Relaxed structures from a DFT study of Al(C2H5)Br adsorbed on Al-terminated γ-TiAl(110)

They can include metastable forms and reference structures, such as a clean host or a free molecule. Learned potentials proposed many of the starting structures, and made any amorphous part.

A slab (Al49BrC2H5Ti36), relaxed in rev-vdW-DF2 with the first 48 atoms held:
93
Lattice="12.1905 0 0 -4.0635 11.2331 0 0 0 27.5" pbc="T T F"
Al 0 1.404 6
Al 4.064 1.404 6
Al 8.127 1.404 6
Al 0 4.212 6
Al 4.064 4.212 6
Al 8.127 4.212 6
Al 0 7.021 6
Al 4.064 7.021 6
Al 8.127 7.021 6
Al 0 9.829 6
Al 4.064 9.829 6
Al 8.127 9.829 6
Ti 2.032 0 7.404
Ti 6.095 0 7.404
Ti 10.159 0 7.404
Ti 2.032 2.808 7.404
Ti 6.095 2.808 7.404
Ti 10.159 2.808 7.404
Ti -2.032 5.617 7.404
Ti 2.032 5.617 7.404
Ti 6.095 5.617 7.404
Ti -2.032 8.425 7.404
Ti 2.032 8.425 7.404
Ti 6.095 8.425 7.404
Al 0 1.404 8.808
Al 4.064 1.404 8.808
Al 8.127 1.404 8.808
Al 0 4.212 8.808
Al 4.064 4.212 8.808
Al 8.127 4.212 8.808
Al 0 7.021 8.808
Al 4.064 7.021 8.808
Al 8.127 7.021 8.808
Al 0 9.829 8.808
Al 4.064 9.829 8.808
Al 8.127 9.829 8.808
Ti 2.032 0 10.212
Ti 6.095 0 10.212
Ti 10.159 0 10.212
Ti 2.032 2.808 10.212
Ti 6.095 2.808 10.212
Ti 10.159 2.808 10.212
Ti -2.032 5.617 10.212
Ti 2.032 5.617 10.212
Ti 6.095 5.617 10.212
Ti -2.032 8.425 10.212
Ti 2.032 8.425 10.212
Ti 6.095 8.425 10.212
Al -0.001 1.401 11.639
Al 4.066 1.421 11.629
Al 8.123 1.39 11.639
Al -0.003 4.203 11.635
Al 4.07 4.232 11.643
Al 8.126 4.206 11.63
Al -0.008 7.005 11.622
Al 8.132 7.024 11.633
Al -0.005 9.837 11.616
Al 4.06 9.816 11.636
Al 8.128 9.834 11.632
Al 4.074 7.031 11.659
Ti 2.063 0.019 13.037
Ti 2.042 2.823 13.048
Ti 6.097 2.829 13.045
Ti 10.148 2.776 13.045
Ti 10.146 5.599 13.036
Ti -1.999 8.423 13.007
Ti 1.943 8.416 13.039
Ti 1.996 11.231 13.036
Ti 2.008 5.627 13.066
Ti 6.138 5.647 13.08
Ti 6.161 8.427 13.097
Ti 6.084 11.204 13.068
Al 3.971 9.823 14.321
Al 8.226 9.851 14.347
Al 0.018 1.399 14.36
Al 4.068 1.427 14.365
Al 8.103 1.381 14.366
Al -0.02 4.198 14.363
Al 4.069 4.242 14.373
Al 8.145 4.189 14.357
Al -0.048 7.005 14.375
Al 4.008 7.046 14.368
Al -0.021 9.835 14.368
Al 8.267 7.011 14.506
Al 6.127 8.508 15.75
Br 7.959 7.093 17.006
H 10.394 0.075 17.187
H 4.352 9.711 17.195
C 5.377 9.345 17.396
C 6.247 10.493 17.926
H 5.269 8.553 18.158
H 7.269 10.153 18.158
H 5.832 10.931 18.849

A slab (Al49BrC2H5Ti36), relaxed in rev-vdW-DF2 with the first 48 atoms held:
93
Lattice="12.1905 0 0 -4.0635 11.2331 0 0 0 27.5" pbc="T T F"
Al 0 1.404 6
Al 4.064 1.404 6
Al 8.127 1.404 6
Al 0 4.212 6
Al 4.064 4.212 6
Al 8.127 4.212 6
Al 0 7.021 6
Al 4.064 7.021 6
Al 8.127 7.021 6
Al 0 9.829 6
Al 4.064 9.829 6
Al 8.127 9.829 6
Ti 2.032 0 7.404
Ti 6.095 0 7.404
Ti 10.159 0 7.404
Ti 2.032 2.808 7.404
Ti 6.095 2.808 7.404
Ti 10.159 2.808 7.404
Ti -2.032 5.617 7.404
Ti 2.032 5.617 7.404
Ti 6.095 5.617 7.404
Ti -2.032 8.425 7.404
Ti 2.032 8.425 7.404
Ti 6.095 8.425 7.404
Al 0 1.404 8.808
Al 4.064 1.404 8.808
Al 8.127 1.404 8.808
Al 0 4.212 8.808
Al 4.064 4.212 8.808
Al 8.127 4.212 8.808
Al 0 7.021 8.808
Al 4.064 7.021 8.808
Al 8.127 7.021 8.808
Al 0 9.829 8.808
Al 4.064 9.829 8.808
Al 8.127 9.829 8.808
Ti 2.032 0 10.212
Ti 6.095 0 10.212
Ti 10.159 0 10.212
Ti 2.032 2.808 10.212
Ti 6.095 2.808 10.212
Ti 10.159 2.808 10.212
Ti -2.032 5.617 10.212
Ti 2.032 5.617 10.212
Ti 6.095 5.617 10.212
Ti -2.032 8.425 10.212
Ti 2.032 8.425 10.212
Ti 6.095 8.425 10.212
Al -0.001 1.401 11.639
Al 4.066 1.421 11.629
Al 8.123 1.39 11.639
Al -0.003 4.203 11.635
Al 4.07 4.232 11.643
Al 8.126 4.206 11.63
Al -0.008 7.005 11.622
Al 8.132 7.023 11.633
Al -0.005 9.837 11.616
Al 4.06 9.816 11.636
Al 8.128 9.834 11.632
Al 4.074 7.031 11.659
Ti 2.063 0.019 13.037
Ti 2.042 2.823 13.048
Ti 6.097 2.829 13.045
Ti 10.148 2.776 13.045
Ti 10.146 5.599 13.036
Ti -1.999 8.423 13.007
Ti 1.943 8.416 13.04
Ti 1.997 11.23 13.036
Ti 2.007 5.627 13.066
Ti 6.138 5.646 13.079
Ti 6.161 8.427 13.097
Ti 6.084 11.204 13.068
Al 3.972 9.822 14.321
Al 8.226 9.85 14.347
Al 0.018 1.399 14.36
Al 4.068 1.427 14.365
Al 8.104 1.38 14.366
Al -0.02 4.198 14.363
Al 4.069 4.242 14.374
Al 8.145 4.189 14.357
Al -0.048 7.005 14.375
Al 4.008 7.046 14.368
Al -0.021 9.835 14.368
Al 8.268 7.01 14.505
Al 6.128 8.505 15.75
Br 7.955 7.082 17.005
H 10.467 0.039 17.243
H 4.374 9.743 17.187
C 5.381 9.338 17.398
C 6.281 10.447 17.965
H 5.233 8.538 18.144
H 7.286 10.068 18.206
H 5.864 10.881 18.889

A slab (Al49BrC2H5Ti36), relaxed in rev-vdW-DF2 with the first 48 atoms held:
93
Lattice="12.1905 0 0 -4.0635 11.2331 0 0 0 27.5" pbc="T T F"
Al 0 1.404 6
Al 4.064 1.404 6
Al 8.127 1.404 6
Al 0 4.212 6
Al 4.064 4.212 6
Al 8.127 4.212 6
Al 0 7.021 6
Al 4.064 7.021 6
Al 8.127 7.021 6
Al 0 9.829 6
Al 4.064 9.829 6
Al 8.127 9.829 6
Ti 2.032 0 7.404
Ti 6.095 0 7.404
Ti 10.159 0 7.404
Ti 2.032 2.808 7.404
Ti 6.095 2.808 7.404
Ti 10.159 2.808 7.404
Ti -2.032 5.617 7.404
Ti 2.032 5.617 7.404
Ti 6.095 5.617 7.404
Ti -2.032 8.425 7.404
Ti 2.032 8.425 7.404
Ti 6.095 8.425 7.404
Al 0 1.404 8.808
Al 4.064 1.404 8.808
Al 8.127 1.404 8.808
Al 0 4.212 8.808
Al 4.064 4.212 8.808
Al 8.127 4.212 8.808
Al 0 7.021 8.808
Al 4.064 7.021 8.808
Al 8.127 7.021 8.808
Al 0 9.829 8.808
Al 4.064 9.829 8.808
Al 8.127 9.829 8.808
Ti 2.032 0 10.212
Ti 6.095 0 10.212
Ti 10.159 0 10.212
Ti 2.032 2.808 10.212
Ti 6.095 2.808 10.212
Ti 10.159 2.808 10.212
Ti -2.032 5.617 10.212
Ti 2.032 5.617 10.212
Ti 6.095 5.617 10.212
Ti -2.032 8.425 10.212
Ti 2.032 8.425 10.212
Ti 6.095 8.425 10.212
Al -0.001 1.399 11.64
Al 4.067 1.422 11.628
Al 8.122 1.392 11.634
Al -0.003 4.201 11.633
Al 4.07 4.234 11.644
Al 8.125 4.206 11.626
Al -0.008 7.005 11.619
Al 8.131 7.027 11.633
Al -0.004 9.838 11.615
Al 4.062 9.813 11.636
Al 8.127 9.835 11.637
Al 4.074 7.032 11.661
Ti 2.067 0.021 13.039
Ti 2.042 2.822 13.05
Ti 6.097 2.832 13.042
Ti 10.146 2.774 13.042
Ti 10.149 5.597 13.026
Ti -1.996 8.427 13.004
Ti 1.94 8.414 13.038
Ti 2 11.231 13.029
Ti 2.001 5.625 13.066
Ti 6.142 5.65 13.084
Ti 6.163 8.427 13.111
Ti 6.077 11.203 13.072
Al 3.968 9.817 14.319
Al 0.016 1.398 14.361
Al 4.073 1.427 14.365
Al 8.097 1.383 14.354
Al -0.024 4.196 14.362
Al 4.069 4.244 14.374
Al 8.148 4.188 14.351
Al -0.053 7.005 14.375
Al 4.003 7.042 14.371
Al -0.017 9.836 14.368
Al 8.227 9.854 14.355
Al 8.284 7.007 14.507
Al 6.15 8.469 15.765
Br 8.051 6.975 16.981
H 3.465 9.796 17.079
H 4.701 11.07 17.166
C 5.486 9.06 17.549
C 4.38 10.115 17.612
H 5.168 8.135 18.063
H 6.379 9.406 18.098
H 4.075 10.329 18.65

A slab (Al49BrC2H5Ti36), relaxed in rev-vdW-DF2 with the first 48 atoms held:
93
Lattice="12.1905 0 0 -4.0635 11.2331 0 0 0 27.5" pbc="T T F"
Al 0 1.404 6
Al 4.064 1.404 6
Al 8.127 1.404 6
Al 0 4.212 6
Al 4.064 4.212 6
Al 8.127 4.212 6
Al 0 7.021 6
Al 4.064 7.021 6
Al 8.127 7.021 6
Al 0 9.829 6
Al 4.064 9.829 6
Al 8.127 9.829 6
Ti 2.032 0 7.404
Ti 6.095 0 7.404
Ti 10.159 0 7.404
Ti 2.032 2.808 7.404
Ti 6.095 2.808 7.404
Ti 10.159 2.808 7.404
Ti -2.032 5.617 7.404
Ti 2.032 5.617 7.404
Ti 6.095 5.617 7.404
Ti -2.032 8.425 7.404
Ti 2.032 8.425 7.404
Ti 6.095 8.425 7.404
Al 0 1.404 8.808
Al 4.064 1.404 8.808
Al 8.127 1.404 8.808
Al 0 4.212 8.808
Al 4.064 4.212 8.808
Al 8.127 4.212 8.808
Al 0 7.021 8.808
Al 4.064 7.021 8.808
Al 8.127 7.021 8.808
Al 0 9.829 8.808
Al 4.064 9.829 8.808
Al 8.127 9.829 8.808
Ti 2.032 0 10.212
Ti 6.095 0 10.212
Ti 10.159 0 10.212
Ti 2.032 2.808 10.212
Ti 6.095 2.808 10.212
Ti 10.159 2.808 10.212
Ti -2.032 5.617 10.212
Ti 2.032 5.617 10.212
Ti 6.095 5.617 10.212
Ti -2.032 8.425 10.212
Ti 2.032 8.425 10.212
Ti 6.095 8.425 10.212
Al 4.069 1.407 11.633
Al 8.118 1.389 11.622
Al -0.004 4.199 11.637
Al 4.064 4.218 11.634
Al 8.122 4.221 11.617
Al -0.004 7.007 11.638
Al 4.062 7.018 11.639
Al 8.13 7.038 11.629
Al -0.002 9.822 11.629
Al 4.061 9.819 11.635
Al 8.133 9.849 11.643
Al 0.01 1.415 11.657
Ti 6.127 2.807 13.008
Ti 10.07 2.799 13.04
Ti 6.127 5.636 13.038
Ti 10.124 5.614 13.036
Ti -2.03 8.446 13.044
Ti 2.02 8.394 13.044
Ti 6.107 8.44 13.049
Ti 2.019 11.216 13.035
Ti 2.074 0.032 13.08
Ti 10.135 0.01 13.065
Ti 2.098 2.811 13.097
Ti 2.02 5.589 13.068
Al -0.092 4.205 14.32
Al -0.054 1.43 14.365
Al 8.079 1.389 14.376
Al 4.164 4.237 14.352
Al 8.107 4.218 14.368
Al -0.024 6.997 14.364
Al 4.081 7.017 14.361
Al 8.132 7.043 14.365
Al 0.017 9.806 14.355
Al 4.044 9.815 14.362
Al 8.132 9.86 14.375
Al 4.205 1.392 14.505
Al 2.078 2.898 15.751
Br 3.89 1.439 17.002
H 0.588 4.442 17.167
C 1.219 3.569 17.417
H -0.447 2.144 17.533
H 2.022 3.955 18.07
C 0.388 2.51 18.155
H 0.998 1.636 18.431
H -0.053 2.908 19.083

A slab (Al49BrC2H5Ti36), relaxed in rev-vdW-DF2 with the first 48 atoms held:
93
Lattice="12.1905 0 0 -4.0635 11.2331 0 0 0 27.5" pbc="T T F"
Al 0 1.404 6
Al 4.064 1.404 6
Al 8.127 1.404 6
Al 0 4.212 6
Al 4.064 4.212 6
Al 8.127 4.212 6
Al 0 7.021 6
Al 4.064 7.021 6
Al 8.127 7.021 6
Al 0 9.829 6
Al 4.064 9.829 6
Al 8.127 9.829 6
Ti 2.032 0 7.404
Ti 6.095 0 7.404
Ti 10.159 0 7.404
Ti 2.032 2.808 7.404
Ti 6.095 2.808 7.404
Ti 10.159 2.808 7.404
Ti -2.032 5.617 7.404
Ti 2.032 5.617 7.404
Ti 6.095 5.617 7.404
Ti -2.032 8.425 7.404
Ti 2.032 8.425 7.404
Ti 6.095 8.425 7.404
Al 0 1.404 8.808
Al 4.064 1.404 8.808
Al 8.127 1.404 8.808
Al 0 4.212 8.808
Al 4.064 4.212 8.808
Al 8.127 4.212 8.808
Al 0 7.021 8.808
Al 4.064 7.021 8.808
Al 8.127 7.021 8.808
Al 0 9.829 8.808
Al 4.064 9.829 8.808
Al 8.127 9.829 8.808
Ti 2.032 0 10.212
Ti 6.095 0 10.212
Ti 10.159 0 10.212
Ti 2.032 2.808 10.212
Ti 6.095 2.808 10.212
Ti 10.159 2.808 10.212
Ti -2.032 5.617 10.212
Ti 2.032 5.617 10.212
Ti 6.095 5.617 10.212
Ti -2.032 8.425 10.212
Ti 2.032 8.425 10.212
Ti 6.095 8.425 10.212
Al 0.005 1.404 11.626
Al 4.062 1.417 11.647
Al 8.122 1.394 11.631
Al -0.001 4.218 11.635
Al 8.131 4.198 11.619
Al 0.002 7.026 11.637
Al 4.06 7.005 11.637
Al 8.133 7.029 11.614
Al 0.004 9.832 11.642
Al 4.058 9.816 11.635
Al 8.132 9.839 11.627
Al 4.055 4.222 11.66
Ti 2.035 0.024 13.049
Ti 10.16 2.795 13.026
Ti 6.185 5.607 13.037
Ti 10.123 5.617 13.004
Ti -2.053 8.444 13.037
Ti 6.126 8.417 13.029
Ti 6.089 11.223 13.029
Ti 2.002 2.839 13.087
Ti 6.118 2.812 13.063
Ti 1.968 5.618 13.113
Ti 2.037 8.401 13.074
Ti 2.035 11.221 13.057
Al -0.024 1.386 14.343
Al 4.152 7.01 14.318
Al 4.069 1.422 14.38
Al 8.144 1.393 14.364
Al 4.13 4.23 14.373
Al 8.172 4.199 14.374
Al -0.097 7.043 14.357
Al 8.148 7.029 14.367
Al -0.015 9.831 14.37
Al 4.085 9.81 14.355
Al 8.126 9.839 14.357
Al -0.156 4.197 14.503
Al 1.978 5.642 15.768
Br 0.073 4.16 16.979
H 4.689 6.91 17.083
H 3.483 8.214 17.166
C 2.652 6.223 17.551
C 3.782 7.252 17.613
H 2.948 5.292 18.069
H 1.766 6.59 18.098
H 4.09 7.462 18.652
